Relaxed structures from a DFT study of NH2 adsorbed on Ru(0001) precovered with 1.9 (Cp) per nm²

They can include metastable forms and reference structures, such as a clean host or a free molecule. Learned potentials proposed many of the starting structures, and made any amorphous part.

A slab (C15H17NRu100), relaxed in rev-vdW-DF2 with the first 50 atoms held:
133
Lattice="13.5531 0 0 -6.7765 11.7373 0 0 0 22.5" pbc="T T F"
Ru 0 1.565 6
Ru 2.711 1.565 6
Ru 5.421 1.565 6
Ru 8.132 1.565 6
Ru 10.842 1.565 6
Ru -1.355 3.912 6
Ru 1.355 3.912 6
Ru 4.066 3.912 6
Ru 6.777 3.912 6
Ru 9.487 3.912 6
Ru -2.711 6.26 6
Ru 0 6.26 6
Ru 2.711 6.26 6
Ru 5.421 6.26 6
Ru 8.132 6.26 6
Ru -4.066 8.607 6
Ru -1.355 8.607 6
Ru 1.355 8.607 6
Ru 4.066 8.607 6
Ru 6.776 8.607 6
Ru -5.421 10.955 6
Ru -2.711 10.955 6
Ru 0 10.955 6
Ru 2.711 10.955 6
Ru 5.421 10.955 6
Ru 1.355 0.782 8.138
Ru 4.066 0.782 8.138
Ru 6.777 0.782 8.138
Ru 9.487 0.782 8.138
Ru 12.198 0.782 8.138
Ru 0 3.13 8.138
Ru 2.711 3.13 8.138
Ru 5.421 3.13 8.138
Ru 8.132 3.13 8.138
Ru 10.843 3.13 8.138
Ru -1.355 5.477 8.138
Ru 1.355 5.477 8.138
Ru 4.066 5.477 8.138
Ru 6.777 5.477 8.138
Ru 9.487 5.477 8.138
Ru -2.711 7.825 8.138
Ru 0 7.825 8.138
Ru 2.711 7.825 8.138
Ru 5.421 7.825 8.138
Ru 8.132 7.825 8.138
Ru -4.066 10.172 8.138
Ru -1.355 10.172 8.138
Ru 1.355 10.172 8.138
Ru 4.066 10.172 8.138
Ru 6.777 10.172 8.138
Ru 9.491 3.906 10.242
Ru 0 1.568 10.277
Ru 2.705 1.555 10.275
Ru 5.428 1.564 10.283
Ru 8.127 1.565 10.27
Ru 10.84 1.567 10.278
Ru -1.349 3.914 10.278
Ru 1.355 3.907 10.253
Ru 4.06 3.906 10.273
Ru 6.779 3.91 10.262
Ru -2.712 6.263 10.282
Ru 0.01 6.265 10.26
Ru 2.695 6.261 10.277
Ru 5.426 6.262 10.281
Ru 8.129 6.258 10.28
Ru -4.065 8.609 10.283
Ru -1.362 8.612 10.262
Ru 1.345 8.603 10.277
Ru 4.063 8.608 10.265
Ru 6.783 8.611 10.275
Ru -5.418 10.96 10.261
Ru -2.709 10.953 10.272
Ru -0.004 10.952 10.279
Ru 2.703 10.951 10.278
Ru 5.418 10.958 10.261
Ru 6.78 0.747 12.338
Ru 4.114 0.79 12.323
Ru 9.497 0.761 12.331
Ru 12.148 0.816 12.333
Ru 0.009 3.117 12.328
Ru 2.74 3.125 12.324
Ru 5.39 3.118 12.327
Ru 10.864 3.095 12.325
Ru 4.051 5.418 12.296
Ru -1.359 5.473 12.332
Ru 8.134 7.815 12.314
Ru -2.703 7.864 12.322
Ru -1.337 10.193 12.335
Ru 1.351 10.198 12.329
Ru 4.036 10.23 12.313
Ru 1.369 0.797 12.371
Ru 8.127 3.121 12.364
Ru 1.37 5.465 12.417
Ru 6.752 5.483 12.429
Ru 9.477 5.483 12.364
Ru 0.012 7.832 12.416
Ru 2.782 7.849 12.368
Ru 5.368 7.84 12.357
Ru -4.055 10.166 12.437
Ru 6.768 10.166 12.361
N 4.103 7.799 14.055
C 9.137 4.159 14.438
C 1.599 0.43 14.502
C 7.837 3.512 14.483
C 6.832 4.589 14.523
C 0.224 5.022 14.485
C -1.113 5.612 14.46
C 8.969 5.603 14.478
C 7.512 5.855 14.517
C 1.206 6.069 14.542
C -0.923 7.065 14.49
C 0.483 7.36 14.543
C -4.899 9.824 14.544
C 7.205 10.107 14.493
C -4.193 11.072 14.55
C -6.488 11.548 14.459
H 12.922 0.331 14.745
H 10.052 3.645 14.748
H 4.113 6.964 14.651
H 4.078 8.625 14.663
H 0.41 3.996 14.816
H -1.697 7.76 14.826
H 5.831 4.435 14.927
H 7.083 6.769 14.933
H -3.186 11.204 14.946
H 1.78 1.39 14.988
H 7.685 2.555 14.987
H -1.945 5.133 14.977
H 2.18 5.939 15.014
H 9.677 6.254 14.996
H 0.892 8.264 14.994
H -4.495 8.901 14.962
H 6.47 9.461 14.977

A slab (C15H17NRu100), relaxed in rev-vdW-DF2 with the first 50 atoms held:
133
Lattice="13.5531 0 0 -6.7765 11.7373 0 0 0 22.5" pbc="T T F"
Ru 0 1.565 6
Ru 2.711 1.565 6
Ru 5.421 1.565 6
Ru 8.132 1.565 6
Ru 10.842 1.565 6
Ru -1.355 3.912 6
Ru 1.355 3.912 6
Ru 4.066 3.912 6
Ru 6.777 3.912 6
Ru 9.487 3.912 6
Ru -2.711 6.26 6
Ru 0 6.26 6
Ru 2.711 6.26 6
Ru 5.421 6.26 6
Ru 8.132 6.26 6
Ru -4.066 8.607 6
Ru -1.355 8.607 6
Ru 1.355 8.607 6
Ru 4.066 8.607 6
Ru 6.776 8.607 6
Ru -5.421 10.955 6
Ru -2.711 10.955 6
Ru 0 10.955 6
Ru 2.711 10.955 6
Ru 5.421 10.955 6
Ru 1.355 0.782 8.138
Ru 4.066 0.782 8.138
Ru 6.777 0.782 8.138
Ru 9.487 0.782 8.138
Ru 12.198 0.782 8.138
Ru 0 3.13 8.138
Ru 2.711 3.13 8.138
Ru 5.421 3.13 8.138
Ru 8.132 3.13 8.138
Ru 10.843 3.13 8.138
Ru -1.355 5.477 8.138
Ru 1.355 5.477 8.138
Ru 4.066 5.477 8.138
Ru 6.777 5.477 8.138
Ru 9.487 5.477 8.138
Ru -2.711 7.825 8.138
Ru 0 7.825 8.138
Ru 2.711 7.825 8.138
Ru 5.421 7.825 8.138
Ru 8.132 7.825 8.138
Ru -4.066 10.172 8.138
Ru -1.355 10.172 8.138
Ru 1.355 10.172 8.138
Ru 4.066 10.172 8.138
Ru 6.777 10.172 8.138
Ru 1.36 8.604 10.24
Ru -0.001 1.564 10.265
Ru 2.715 1.563 10.275
Ru 5.418 1.571 10.276
Ru 8.133 1.566 10.279
Ru 10.831 1.569 10.257
Ru -1.361 3.915 10.272
Ru 1.359 3.913 10.281
Ru 4.057 3.908 10.267
Ru 6.78 3.919 10.264
Ru 9.483 3.912 10.271
Ru -2.709 6.262 10.284
Ru -0.002 6.265 10.272
Ru 2.697 6.265 10.284
Ru 5.425 6.264 10.274
Ru 8.128 6.254 10.277
Ru -4.072 8.611 10.271
Ru -1.355 8.609 10.262
Ru 4.071 8.612 10.278
Ru 6.781 8.606 10.252
Ru -5.428 10.953 10.274
Ru -2.712 10.954 10.288
Ru -0.004 10.953 10.282
Ru 2.71 10.96 10.28
Ru 5.43 10.96 10.26
Ru 1.385 0.794 12.318
Ru 4.027 0.795 12.327
Ru 6.785 0.778 12.314
Ru 9.494 0.822 12.317
Ru -0.056 3.122 12.306
Ru 10.855 3.152 12.331
Ru -1.369 5.449 12.329
Ru 4.075 5.536 12.3
Ru 9.537 5.49 12.325
Ru -2.746 7.825 12.326
Ru 2.743 7.803 12.331
Ru 5.436 7.819 12.323
Ru 8.168 7.83 12.325
Ru -4.073 10.178 12.329
Ru 4.075 10.17 12.334
Ru 12.2 0.798 12.419
Ru 5.421 3.116 12.357
Ru 8.142 3.126 12.439
Ru 2.673 3.154 12.401
Ru 1.376 5.428 12.395
Ru 6.799 5.496 12.386
Ru 0.001 7.813 12.35
Ru -1.375 10.188 12.431
Ru 1.353 10.179 12.366
Ru 6.798 10.168 12.418
N 2.043 4.31 14.072
C 1.054 8.851 14.427
C 11.34 0.041 14.48
C 12.738 0.379 14.54
C 7.252 2.75 14.538
C 5.825 3.121 14.487
C 5.785 4.574 14.46
C 7.129 5.104 14.515
C -0.238 8.184 14.473
C -1.256 9.247 14.521
C 5.781 9.77 14.496
C 0.865 10.29 14.483
C 4.417 10.316 14.454
C -0.596 10.522 14.527
C 6.725 10.85 14.545
C 8.042 3.947 14.559
H 1.31 3.907 14.663
H 2.743 4.736 14.686
H 1.98 8.35 14.729
H 10.55 0.709 14.833
H 4.913 5.161 14.762
H 7.597 1.794 14.937
H 5.998 8.76 14.851
H -2.26 9.081 14.915
H -0.437 1.291 15.002
H 5.051 2.531 14.983
H 9.049 4.01 14.97
H 7.371 6.054 14.996
H -0.376 7.224 14.973
H 3.611 9.825 15.005
H -5.832 10.768 14.982
H 1.57 10.949 14.996
H -1.038 11.422 14.959

A slab (C15H17NRu100), relaxed in rev-vdW-DF2 with the first 50 atoms held:
133
Lattice="13.5531 0 0 -6.7765 11.7373 0 0 0 22.5" pbc="T T F"
Ru 0 1.565 6
Ru 2.711 1.565 6
Ru 5.421 1.565 6
Ru 8.132 1.565 6
Ru 10.842 1.565 6
Ru -1.355 3.912 6
Ru 1.355 3.912 6
Ru 4.066 3.912 6
Ru 6.777 3.912 6
Ru 9.487 3.912 6
Ru -2.711 6.26 6
Ru 0 6.26 6
Ru 2.711 6.26 6
Ru 5.421 6.26 6
Ru 8.132 6.26 6
Ru -4.066 8.607 6
Ru -1.355 8.607 6
Ru 1.355 8.607 6
Ru 4.066 8.607 6
Ru 6.776 8.607 6
Ru -5.421 10.955 6
Ru -2.711 10.955 6
Ru 0 10.955 6
Ru 2.711 10.955 6
Ru 5.421 10.955 6
Ru 1.355 0.782 8.138
Ru 4.066 0.782 8.138
Ru 6.777 0.782 8.138
Ru 9.487 0.782 8.138
Ru 12.198 0.782 8.138
Ru 0 3.13 8.138
Ru 2.711 3.13 8.138
Ru 5.421 3.13 8.138
Ru 8.132 3.13 8.138
Ru 10.843 3.13 8.138
Ru -1.355 5.477 8.138
Ru 1.355 5.477 8.138
Ru 4.066 5.477 8.138
Ru 6.777 5.477 8.138
Ru 9.487 5.477 8.138
Ru -2.711 7.825 8.138
Ru 0 7.825 8.138
Ru 2.711 7.825 8.138
Ru 5.421 7.825 8.138
Ru 8.132 7.825 8.138
Ru -4.066 10.172 8.138
Ru -1.355 10.172 8.138
Ru 1.355 10.172 8.138
Ru 4.066 10.172 8.138
Ru 6.777 10.172 8.138
Ru -2.7 10.949 10.245
Ru -0.001 1.56 10.278
Ru 2.708 1.565 10.272
Ru 5.421 1.562 10.286
Ru 8.124 1.567 10.275
Ru 10.843 1.562 10.259
Ru -1.362 3.91 10.273
Ru 1.357 3.908 10.276
Ru 4.059 3.905 10.269
Ru 6.77 3.912 10.284
Ru 9.472 3.915 10.261
Ru -2.709 6.264 10.266
Ru -0.002 6.268 10.275
Ru 2.719 6.264 10.273
Ru 5.417 6.266 10.264
Ru 8.124 6.252 10.279
Ru -4.053 8.609 10.282
Ru -1.355 8.612 10.271
Ru 1.355 8.605 10.286
Ru 4.061 8.61 10.277
Ru 6.765 8.615 10.269
Ru -5.425 10.956 10.264
Ru -0.002 10.957 10.266
Ru 2.71 10.961 10.275
Ru 5.421 10.96 10.264
Ru 6.772 0.78 12.331
Ru 2.675 3.144 12.329
Ru 5.442 3.097 12.332
Ru 8.102 3.134 12.335
Ru 10.843 3.149 12.341
Ru 0.028 3.164 12.314
Ru -1.292 5.469 12.313
Ru 1.34 5.476 12.328
Ru 0.006 7.82 12.338
Ru 2.667 7.857 12.329
Ru 8.097 7.862 12.282
Ru -1.318 10.149 12.336
Ru 1.336 10.164 12.333
Ru 4.071 10.155 12.319
Ru 6.749 10.182 12.318
Ru 1.348 0.778 12.431
Ru 4.074 0.786 12.365
Ru 9.467 0.765 12.363
Ru 12.17 0.8 12.428
Ru 4.045 5.479 12.369
Ru 6.784 5.479 12.362
Ru 9.517 5.526 12.369
Ru -2.721 7.772 12.393
Ru 5.415 7.838 12.448
Ru -4.07 10.168 12.358
N -3.446 6.67 14.06
C 9.697 2.172 14.428
C -3.017 11.155 14.434
C 11.303 0.469 14.55
C 9.855 0.734 14.502
C 3.611 0.86 14.488
C 2.161 1.135 14.527
C 11.997 1.724 14.527
C 11.002 2.811 14.47
C 5.373 5.02 14.459
C 6.579 5.826 14.493
C 4.209 5.876 14.507
C 6.139 7.234 14.549
C -4.327 10.525 14.477
C -5.318 11.619 14.517
C 4.704 7.264 14.553
H 8.77 2.686 14.711
H 5.357 3.962 14.744
H -2.712 6.304 14.675
H 9.384 7.089 14.655
H -2.1 10.638 14.736
H -0.558 1.878 14.938
H 1.757 2.058 14.947
H -6.314 11.481 14.94
H 9.12 0.082 14.976
H 4.339 1.494 14.997
H 11.162 3.764 14.976
H 7.494 5.478 14.978
H 3.271 5.575 14.976
H 6.755 8.03 14.97
H 4.111 8.081 14.964
H -4.486 9.582 15.005
H 4.934 11.283 14.963

A slab (C15H17NRu100), relaxed in rev-vdW-DF2 with the first 50 atoms held:
133
Lattice="13.5531 0 0 -6.7765 11.7373 0 0 0 22.5" pbc="T T F"
Ru 0 1.565 6
Ru 2.711 1.565 6
Ru 5.421 1.565 6
Ru 8.132 1.565 6
Ru 10.842 1.565 6
Ru -1.355 3.912 6
Ru 1.355 3.912 6
Ru 4.066 3.912 6
Ru 6.777 3.912 6
Ru 9.487 3.912 6
Ru -2.711 6.26 6
Ru 0 6.26 6
Ru 2.711 6.26 6
Ru 5.421 6.26 6
Ru 8.132 6.26 6
Ru -4.066 8.607 6
Ru -1.355 8.607 6
Ru 1.355 8.607 6
Ru 4.066 8.607 6
Ru 6.776 8.607 6
Ru -5.421 10.955 6
Ru -2.711 10.955 6
Ru 0 10.955 6
Ru 2.711 10.955 6
Ru 5.421 10.955 6
Ru 1.355 0.782 8.138
Ru 4.066 0.782 8.138
Ru 6.777 0.782 8.138
Ru 9.487 0.782 8.138
Ru 12.198 0.782 8.138
Ru 0 3.13 8.138
Ru 2.711 3.13 8.138
Ru 5.421 3.13 8.138
Ru 8.132 3.13 8.138
Ru 10.843 3.13 8.138
Ru -1.355 5.477 8.138
Ru 1.355 5.477 8.138
Ru 4.066 5.477 8.138
Ru 6.777 5.477 8.138
Ru 9.487 5.477 8.138
Ru -2.711 7.825 8.138
Ru 0 7.825 8.138
Ru 2.711 7.825 8.138
Ru 5.421 7.825 8.138
Ru 8.132 7.825 8.138
Ru -4.066 10.172 8.138
Ru -1.355 10.172 8.138
Ru 1.355 10.172 8.138
Ru 4.066 10.172 8.138
Ru 6.777 10.172 8.138
Ru -0.004 1.563 10.279
Ru 2.713 1.562 10.283
Ru 5.427 1.568 10.287
Ru 8.134 1.57 10.286
Ru 10.849 1.567 10.263
Ru -1.361 3.905 10.272
Ru 1.357 3.916 10.284
Ru 4.064 3.911 10.254
Ru 6.771 3.922 10.29
Ru 9.483 3.921 10.252
Ru -2.714 6.255 10.276
Ru 0.005 6.256 10.28
Ru 2.719 6.254 10.276
Ru 5.417 6.262 10.263
Ru 8.138 6.268 10.275
Ru -4.067 8.613 10.278
Ru -1.359 8.617 10.27
Ru 1.357 8.608 10.268
Ru 4.07 8.588 10.289
Ru 6.784 8.612 10.26
Ru -5.423 10.952 10.262
Ru -2.716 10.953 10.259
Ru 0.002 10.968 10.265
Ru 2.706 10.962 10.273
Ru 5.434 10.953 10.261
Ru 1.335 0.788 12.316
Ru 6.798 0.808 12.338
Ru 9.485 0.772 12.348
Ru 2.682 3.137 12.327
Ru 5.42 3.124 12.326
Ru 8.111 3.141 12.325
Ru 0.044 3.15 12.325
Ru -1.351 5.49 12.331
Ru 1.332 5.467 12.337
Ru 9.518 5.497 12.33
Ru -2.724 7.771 12.325
Ru -0.039 7.777 12.31
Ru 8.154 7.843 12.331
Ru -1.35 10.157 12.346
Ru 4.132 10.177 12.287
Ru 6.793 10.172 12.324
Ru 4.054 0.798 12.364
Ru 12.213 0.778 12.439
Ru 10.843 3.144 12.396
Ru 4.057 5.47 12.429
Ru 6.798 5.472 12.36
Ru 5.412 7.834 12.388
Ru 2.648 7.872 12.37
Ru 1.38 10.125 12.368
Ru -4.07 10.17 12.445
N 2.057 9.041 14.062
C -1.614 11.602 14.433
C 11.221 0.41 14.522
C 3.843 0.459 14.504
C 9.826 0.875 14.475
C 9.884 2.334 14.471
C 11.257 2.766 14.527
C 5.03 5.004 14.534
C 6.453 5.373 14.498
C 4.243 6.201 14.549
C 6.509 6.819 14.465
C 5.162 7.36 14.502
C -3.169 9.85 14.543
C -1.727 10.155 14.477
C 12.096 1.55 14.551
C -3.896 11.084 14.56
H 6.077 0.402 14.714
H 1.355 8.613 14.673
H 2.784 9.451 14.659
H 9.042 2.957 14.784
H 7.394 7.389 14.761
H 4.678 4.041 14.907
H -3.548 8.909 14.944
H 4.732 11.166 14.906
H 9.021 0.336 14.982
H 3.653 1.419 14.988
H -0.461 1.539 14.993
H -1.981 3.705 14.983
H 7.228 4.764 14.966
H 3.24 6.26 14.971
H 4.942 8.293 15.025
H -0.983 9.53 14.973
H -4.901 11.193 14.968
